Relaxed structures: P63/mmc BaNiO3(10-10) on Immm Li2PdO2(001)

2 cells of BaNiO3(10-10) on 5 of Li2PdO2(001), with [0001] along [110]; the film is strained by +4.1% and +0.1% in the plane and −1.2% along its normal. The learned potential PET-MAD placed the film on the substrate, for up to three pairs of terminations. DFT then relaxed up to 6 Å on each side of the interface, with the rest of the substrate held and the rest of the film rigid, and the same atoms of each slab alone.

The strained slab of P63/mmc BaNiO3(10-10) alone (20 Ba, 20 Ni and 60 O atoms), relaxed in r2SCAN+rVV10:
100
Lattice="2.9884 3.7321 0 -8.9654 7.4641 0 0 0 35.84" pbc="T T F"
Ba 1.911 3.929 6.934
O -0.297 5.841 6.867
Ba -2.556 7.676 6.932
O -4.718 9.652 6.866
O -0.791 3.179 7.59
O -2.789 4.775 7.589
O -5.21 6.993 7.589
O -7.206 8.592 7.589
Ni -2.533 3.047 8.267
Ni -1.049 4.904 8.268
Ni -6.952 6.86 8.265
Ni -5.467 8.716 8.269
O 0.69 5.054 8.991
O -1.282 6.632 8.993
O -3.728 8.868 8.989
O -5.699 10.445 8.992
O -1.79 3.975 9.735
O -6.209 7.786 9.734
Ba 0.412 2.057 9.952
Ba -4.054 5.809 9.953
Ba -0.33 5.797 11.486
Ba -4.806 9.538 11.487
O 1.9 3.92 11.682
O -2.583 7.652 11.682
O -0.57 2.832 12.407
O -3.095 5.008 12.409
O -5.053 6.564 12.407
O -7.578 8.74 12.409
Ni -0.338 1.122 13.125
Ni 1.155 2.987 13.124
Ni -4.82 4.854 13.125
Ni -3.328 6.719 13.124
O 0.926 4.698 13.839
O -1.602 6.875 13.839
O -3.557 8.43 13.839
O -6.084 10.607 13.839
O 0.408 2.055 14.568
O -4.074 5.787 14.568
Ba -1.834 3.92 14.724
Ba -6.317 7.652 14.724
Ba 1.901 3.92 16.33
Ba -2.581 7.652 16.33
O -0.341 5.787 16.486
O -4.824 9.518 16.486
O -0.854 3.142 17.214
O -2.811 4.698 17.211
O -5.336 6.874 17.214
O -7.294 8.43 17.211
Ni -2.579 2.988 17.929
Ni -1.087 4.853 17.929
Ni -7.062 6.72 17.929
Ni -5.569 8.585 17.929
O 0.64 5.009 18.644
O -1.316 6.564 18.644
O -3.843 8.742 18.644
O -5.798 10.296 18.644
O -1.833 3.921 19.372
O -6.316 7.653 19.372
Ba 0.407 2.054 19.529
Ba -4.076 5.786 19.529
Ba -0.34 5.786 21.134
Ba -4.823 9.518 21.134
O 1.9 3.92 21.291
O -2.583 7.652 21.291
O -0.57 2.832 22.016
O -3.095 5.008 22.018
O -5.053 6.564 22.016
O -7.578 8.74 22.018
Ni -0.338 1.122 22.734
Ni 1.155 2.987 22.733
Ni -4.82 4.854 22.734
Ni -3.328 6.719 22.733
O 0.926 4.698 23.448
O -1.602 6.875 23.448
O -3.557 8.43 23.448
O -6.084 10.607 23.448
O 0.408 2.055 24.177
O -4.074 5.787 24.177
Ba -1.834 3.92 24.333
Ba -6.317 7.652 24.333
Ba 1.899 3.917 25.908
Ba -2.583 7.649 25.908
O -0.336 5.791 26.127
O -4.819 9.523 26.127
O -0.837 3.131 26.874
O -2.818 4.717 26.875
O -5.319 6.863 26.874
O -7.301 8.449 26.875
Ni -2.581 2.986 27.601
Ni -1.078 4.861 27.6
Ni -7.064 6.719 27.601
Ni -5.56 8.594 27.6
O 0.667 4.989 28.271
O -1.333 6.59 28.272
O -3.816 8.721 28.271
O -5.816 10.322 28.272
Ba 0.409 2.057 28.952
O -1.829 3.923 29.007
Ba -4.074 5.789 28.952
O -6.312 7.655 29.007
